Relaxed structures: Pnma LaInO3(100) on I41/a BaWO4(001)

2 cells of LaInO3(100) on 3 of BaWO4(001), with [001] along [100]; the film is strained by +2.3% and −2.0% in the plane and +0.0% along its normal. The learned potential PET-MAD placed the film on the substrate, for up to three pairs of terminations. DFT then relaxed up to 6 Å on each side of the interface, with the rest of the substrate held and the rest of the film rigid, and the same atoms of each slab alone.

The interface (18 Ba, 28 In, 28 La, 156 O and 18 W atoms), relaxed in r2SCAN+rVV10:
248
Lattice="5.609 0 0 0 16.8271 0 0 0 51.84" pbc="T T F"
O 4.385 2.014 6.543
O 1.208 3.602 6.543
O 4.385 7.623 6.543
O 1.208 9.211 6.543
O 4.385 13.232 6.543
O 1.208 14.82 6.543
Ba 2.805 -0.002 7.463
W 5.605 2.802 7.548
Ba 2.805 5.607 7.463
W 5.605 8.411 7.548
Ba 2.805 11.217 7.463
W 5.605 14.021 7.548
O 0.81 1.493 8.482
O 4.795 4.106 8.493
O 0.81 7.102 8.482
O 4.795 9.715 8.493
O 0.81 12.711 8.482
O 4.795 15.324 8.493
O 3.533 1.507 9.619
O 2.076 4.098 9.617
O 3.533 7.116 9.619
O 2.076 9.707 9.617
O 3.533 12.725 9.619
O 2.076 15.316 9.617
Ba 0.001 0 10.605
W 2.805 2.803 10.607
Ba 0.001 5.609 10.605
W 2.805 8.412 10.607
Ba 0.001 11.218 10.605
W 2.805 14.021 10.607
O 1.509 2.088 11.604
O 4.1 3.521 11.604
O 1.509 7.697 11.604
O 4.1 9.13 11.604
O 1.509 13.306 11.604
O 4.1 14.739 11.604
O 4.1 0.717 12.745
O 1.509 4.892 12.745
O 4.1 6.326 12.745
O 1.509 10.501 12.745
O 4.1 11.935 12.745
O 1.509 16.11 12.745
W 2.804 0 13.745
Ba 0 2.804 13.745
W 2.804 5.609 13.745
Ba 0 8.414 13.745
W 2.804 11.218 13.745
Ba 0 14.023 13.745
O 2.088 1.295 14.745
O 3.521 4.314 14.745
O 2.088 6.904 14.745
O 3.521 9.923 14.745
O 2.088 12.514 14.745
O 3.521 15.532 14.745
O 4.892 1.295 15.885
O 0.717 4.314 15.885
O 4.892 6.904 15.885
O 0.717 9.923 15.885
O 4.892 12.514 15.885
O 0.717 15.532 15.885
W 0 0 16.885
Ba 2.804 2.804 16.885
W 0 5.609 16.885
Ba 2.804 8.414 16.885
W 0 11.218 16.885
Ba 2.804 14.023 16.885
O 1.295 0.717 17.885
O 4.314 4.892 17.885
O 1.295 6.326 17.885
O 4.314 10.501 17.885
O 1.295 11.935 17.885
O 4.314 16.11 17.885
O 4.314 2.088 19.025
O 1.295 3.521 19.025
O 4.314 7.697 19.025
O 1.295 9.13 19.025
O 4.314 13.306 19.025
O 1.295 14.739 19.025
Ba 2.777 0.03 19.942
W 5.598 2.824 20.034
W 0.009 8.389 20.021
W 5.603 14.043 20.007
Ba 2.773 5.614 20.102
Ba 2.836 11.214 20.074
O 4.861 4.119 21.009
O 0.719 7.13 21.044
O 4.919 9.693 21.032
O 0.734 12.727 20.958
O 4.799 15.308 20.975
O 0.759 1.576 21.069
O 3.603 1.543 21.948
O 1.863 15.305 21.889
O 3.607 7.115 22.236
O 1.872 4.001 22.254
O 3.608 13.021 22.485
O 2.554 9.971 22.637
W 2.614 2.563 23.021
Ba 0.058 11.452 23.137
Ba 5.434 16.675 23.133
W 2.592 14.32 23.175
W 3.476 8.564 23.271
Ba 5.436 5.329 23.551
O 5.085 9.041 23.822
O 1.565 1.489 23.992
O 1.24 13.604 24.04
O 3.746 3.208 24.204
O 3.375 15.515 24.257
O 2.681 8.036 24.779
O 0.406 3.57 25.645
O 0.149 6.916 25.616
O 0.322 15.733 25.636
O 0.163 11.61 25.659
O 3.348 5.228 26.309
La 1.023 9.255 26.293
O 3.376 13.589 26.348
La 1.133 1.147 26.45
In 4.097 3.271 26.531
In 4.035 15.675 26.53
O 4.386 1.11 26.619
In 3.963 7.224 26.635
In 4.001 11.575 26.739
La 1.061 13.674 26.708
O 4.418 9.366 26.875
La 1.127 5.253 27.024
O 2.236 10.944 27.681
O 2.365 16.287 27.703
O 2.379 2.69 27.78
O 2.217 7.758 27.753
O 5.081 3.574 28.44
O 5.061 15.273 28.387
O 5 6.862 28.497
O 5.004 12.005 28.512
La 3.869 1.031 29.159
O 1.8 13.633 29.174
La 3.86 9.403 29.255
O 1.792 5.229 29.409
In 1.194 11.551 29.52
In 1.205 15.712 29.508
O 0.606 1.008 29.647
In 1.212 3.128 29.576
In 1.172 7.332 29.586
O 0.577 9.437 29.763
La 4.101 5.203 29.913
La 4.083 13.672 29.889
O 2.872 11.024 30.737
O 2.891 16.252 30.715
O 2.891 2.559 30.758
O 2.87 7.857 30.771
O 0.095 6.821 31.349
O 0.095 15.234 31.349
O 0.099 3.624 31.352
O 0.099 12.038 31.352
La 1.282 1.017 32.197
La 1.282 9.431 32.197
O 3.363 5.223 32.26
O 3.363 13.637 32.26
In 3.985 3.121 32.524
In 3.985 7.327 32.524
In 3.985 11.534 32.524
In 3.985 15.74 32.524
O 4.607 1.017 32.788
O 4.607 9.43 32.788
La 1.079 5.224 32.85
La 1.079 13.637 32.85
O 2.264 2.614 33.698
O 2.266 7.834 33.697
O 2.264 11.027 33.698
O 2.266 16.248 33.697
O 5.067 3.624 34.323
O 5.071 6.821 34.319
O 5.067 12.038 34.323
O 5.071 15.234 34.319
La 3.884 1.018 35.168
O 1.803 5.223 35.23
La 3.884 9.431 35.168
O 1.803 13.637 35.23
In 1.181 3.12 35.495
In 1.181 7.327 35.495
In 1.181 11.534 35.495
In 1.181 15.741 35.495
O 0.559 1.017 35.758
La 4.087 5.224 35.821
O 0.559 9.431 35.758
La 4.087 13.638 35.821
O 2.901 2.614 36.669
O 2.901 7.833 36.668
O 2.901 11.027 36.669
O 2.901 16.246 36.668
O 0.099 3.624 37.294
O 0.095 6.821 37.291
O 0.099 12.038 37.294
O 0.095 15.234 37.291
La 1.282 1.017 38.139
La 1.282 9.431 38.139
O 3.363 5.223 38.202
O 3.363 13.637 38.202
In 3.985 3.121 38.465
In 3.985 7.327 38.466
In 3.985 11.534 38.465
In 3.985 15.74 38.466
O 4.607 1.017 38.729
O 4.607 9.43 38.729
La 1.079 5.224 38.792
La 1.079 13.637 38.792
O 2.264 2.614 39.64
O 2.266 7.834 39.639
O 2.264 11.027 39.64
O 2.266 16.248 39.639
O 5.067 3.624 40.265
O 5.071 6.821 40.261
O 5.067 12.038 40.265
O 5.071 15.234 40.261
La 3.888 1.017 41.078
La 3.888 9.431 41.078
O 1.756 5.223 41.282
O 1.756 13.637 41.282
In 1.157 3.099 41.456
In 1.158 7.349 41.456
In 1.157 11.513 41.456
In 1.158 15.762 41.456
O 0.572 1.016 41.753
La 4.118 5.225 41.8
O 0.572 9.43 41.753
La 4.118 13.638 41.8
O 2.947 2.658 42.491
O 2.95 7.781 42.485
O 2.947 11.072 42.491
O 2.95 16.194 42.485
O 0.055 3.642 43.278
O 0.054 6.807 43.277
O 0.055 12.055 43.278
O 0.054 15.221 43.277
La 1.286 1.018 44.216
O 3.586 5.221 44.247
La 1.286 9.432 44.216
O 3.586 13.634 44.247
In 3.915 3.017 44.332
In 3.917 7.432 44.331
In 3.915 11.431 44.332
In 3.917 15.846 44.331
O 4.608 1.018 44.623
O 4.608 9.432 44.623
La 1.322 5.224 44.659
La 1.322 13.638 44.659
O 2.08 2.979 45.289
O 2.08 7.468 45.288
O 2.08 11.393 45.289
O 2.08 15.881 45.288

The strained slab of Pnma LaInO3(100) alone (28 In, 28 La and 84 O atoms), relaxed in r2SCAN+rVV10:
140
Lattice="5.609 0 0 0 16.8271 0 0 0 33.6" pbc="T T F"
O 0.278 3.268 7.023
O 0.278 7.19 7.022
O 0.278 11.681 7.024
O 0.278 15.604 7.022
La 1.043 1.022 7.659
O 3.36 5.229 7.654
La 1.043 9.436 7.659
O 3.36 13.642 7.654
O 4.353 1.022 8.019
In 4.042 3.227 7.965
In 4.042 7.231 7.964
O 4.353 9.435 8.019
In 4.042 11.64 7.965
In 4.042 15.644 7.964
La 1.073 5.23 8.076
La 1.072 13.644 8.078
O 2.302 2.61 9.026
O 2.302 7.846 9.025
O 2.302 11.023 9.027
O 2.302 16.259 9.026
O 5.003 3.575 9.807
O 5.005 6.88 9.804
O 5.005 11.989 9.806
O 5.007 15.292 9.803
La 3.844 1.022 10.514
O 1.781 5.228 10.53
La 3.844 9.435 10.514
O 1.782 13.642 10.531
In 1.189 3.146 10.838
In 1.189 7.31 10.838
In 1.19 11.56 10.838
In 1.19 15.724 10.838
O 0.585 1.021 10.981
O 0.585 9.435 10.981
La 4.07 5.229 11.211
La 4.07 13.642 11.211
O 2.865 2.599 12.05
O 2.864 7.858 12.05
O 2.865 11.012 12.05
O 2.864 16.272 12.05
O 0.088 6.825 12.648
O 0.088 15.239 12.648
O 0.092 3.629 12.651
O 0.092 12.043 12.651
La 1.274 1.022 13.497
La 1.274 9.436 13.497
O 3.356 5.228 13.559
O 3.356 13.642 13.559
In 3.977 3.126 13.823
In 3.978 7.332 13.824
In 3.977 11.539 13.823
In 3.978 15.745 13.824
O 4.6 1.022 14.087
La 1.072 5.229 14.15
O 4.6 9.435 14.087
La 1.072 13.642 14.15
O 2.256 2.619 14.998
O 2.259 7.839 14.997
O 2.256 11.032 14.998
O 2.259 16.253 14.997
O 5.06 3.629 15.623
O 5.064 6.825 15.619
O 5.06 12.043 15.623
O 5.064 15.239 15.619
La 3.877 1.022 16.468
O 1.796 5.228 16.53
La 3.877 9.436 16.468
O 1.796 13.642 16.53
In 1.174 3.125 16.794
In 1.174 7.332 16.794
In 1.174 11.539 16.794
In 1.174 15.745 16.794
O 0.552 1.022 17.058
La 4.079 5.229 17.121
O 0.552 9.435 17.058
La 4.079 13.643 17.121
O 2.894 2.619 17.969
O 2.894 7.838 17.967
O 2.894 11.032 17.969
O 2.894 16.251 17.967
O 0.092 3.629 18.593
O 0.088 6.825 18.59
O 0.092 12.043 18.593
O 0.088 15.239 18.59
La 1.274 1.022 19.439
La 1.274 9.436 19.439
O 3.356 5.228 19.501
O 3.356 13.642 19.501
In 3.977 3.126 19.765
In 3.978 7.332 19.765
In 3.977 11.539 19.765
In 3.978 15.745 19.765
O 4.6 1.022 20.029
O 4.6 9.435 20.029
La 1.072 5.229 20.091
La 1.072 13.642 20.091
O 2.256 2.619 20.939
O 2.259 7.839 20.938
O 2.256 11.032 20.939
O 2.259 16.253 20.938
O 5.06 3.629 21.564
O 5.064 6.825 21.56
O 5.06 12.043 21.564
O 5.064 15.239 21.56
La 3.881 1.022 22.377
La 3.881 9.435 22.377
O 1.748 5.228 22.582
O 1.748 13.642 22.582
In 1.15 3.104 22.756
In 1.151 7.354 22.756
In 1.15 11.517 22.756
In 1.151 15.767 22.756
O 0.564 1.021 23.052
La 4.111 5.229 23.099
O 0.564 9.434 23.052
La 4.111 13.643 23.099
O 2.94 2.663 23.79
O 2.943 7.786 23.785
O 2.94 11.077 23.79
O 2.943 16.199 23.785
O 0.048 3.646 24.578
O 0.047 6.812 24.577
O 0.048 12.06 24.578
O 0.047 15.226 24.577
La 1.279 1.023 25.515
O 3.579 5.226 25.547
La 1.279 9.437 25.515
O 3.579 13.639 25.547
In 3.908 3.022 25.631
In 3.91 7.437 25.63
In 3.908 11.436 25.631
In 3.91 15.851 25.63
O 4.601 1.023 25.922
O 4.601 9.437 25.922
La 1.315 5.229 25.959
La 1.315 13.643 25.959
O 2.072 2.984 26.588
O 2.073 7.473 26.587
O 2.072 11.398 26.588
O 2.073 15.886 26.587
